Relaxed crystal structures

CoRuSbO6 (P42nm), relaxed in r2SCAN+U:
{"group": "P4_2nm", "cell": {"a": 4.604, "c": 9.256}, "sites": [["Sb", "2a", 0, 0, 0], ["Co", "2a", 0, 0, 0.331], ["Ru", "2a", 0, 0, 0.6643], ["O", "4c", 0.304, 0.304, 0.0056], ["O", "4c", 0.3093, 0.3093, 0.3301], ["O", "4c", 0.2988, 0.2988, 0.6604]]}

CoFeTeO6 (P42nm), relaxed in r2SCAN+U:
{"group": "P4_2nm", "cell": {"a": 4.573, "c": 9.141}, "sites": [["Te", "2a", 0, 0, 0], ["Co", "2a", 0, 0, 0.3316], ["Fe", "2a", 0, 0, 0.664], ["O", "4c", 0.2974, 0.2974, 0.9998], ["O", "4c", 0.304, 0.304, 0.3387], ["O", "4c", 0.3072, 0.3072, 0.6614]]}

NiCoO(AsO4) (C2/c), relaxed in r2SCAN+U:
{"group": "C2/c", "cell": {"a": 7.476, "b": 7.99, "c": 7.102, "beta": 122.51}, "sites": [["Ni", "4b", 0, 0.5, 0], ["Co", "4c", 0.25, 0.25, 0], ["As", "4e", 0, 0.133, 0.25], ["O", "8f", 0.2003, 0.0127, 0.437], ["O", "8f", 0.0956, 0.27, 0.1421], ["O", "4e", 0, 0.6461, 0.25]]}

CoFeHTeO6 (Pc), relaxed in r2SCAN+U:
{"group": "Pn", "cell": {"a": 4.857, "b": 4.541, "c": 9.139, "beta": 89.97}, "sites": [["Te", "2a", 0, 0.7311, 0], ["Co", "2a", 0.02, 0.7475, 0.3293], ["Fe", "2a", 0.0215, 0.7428, 0.6708], ["O", "2a", 0.3523, 0.9844, 0.0038], ["O", "2a", 0.6746, 0.4926, 0.0033], ["O", "2a", 0.3534, 0.0399, 0.3409], ["O", "2a", 0.6758, 0.4742, 0.3405], ["O", "2a", 0.3468, 0.0311, 0.6522], ["O", "2a", 0.6804, 0.4846, 0.6517], ["H", "2a", 0.4808, 0.8139, 0.0028]]}

CoVO(AsO4) (C2/c), relaxed in r2SCAN:
{"group": "C2/c", "cell": {"a": 7.787, "b": 7.722, "c": 7.456, "beta": 123.17}, "sites": [["Co", "4b", 0, 0.5, 0], ["V", "4c", 0.25, 0.25, 0], ["As", "4e", 0, 0.1333, 0.25], ["O", "8f", 0.199, 0.0092, 0.4278], ["O", "8f", 0.0897, 0.2674, 0.1409], ["O", "4e", 0, 0.6625, 0.25]]}

CoCrHTeO6 (Pc), relaxed in r2SCAN+U:
{"group": "Pn", "cell": {"a": 4.843, "b": 4.502, "c": 9.058, "beta": 90.05}, "sites": [["Te", "2a", 0, 0.7312, 0], ["Co", "2a", 0.019, 0.747, 0.3293], ["Cr", "2a", 0.0186, 0.7482, 0.6687], ["O", "2a", 0.3567, 0.9875, 0.0057], ["O", "2a", 0.6721, 0.4936, 0.0044], ["O", "2a", 0.3553, 0.0378, 0.3387], ["O", "2a", 0.674, 0.4711, 0.337], ["O", "2a", 0.3487, 0.0267, 0.6533], ["O", "2a", 0.6816, 0.4865, 0.6526], ["H", "2a", 0.4831, 0.8123, 0.0045]]}
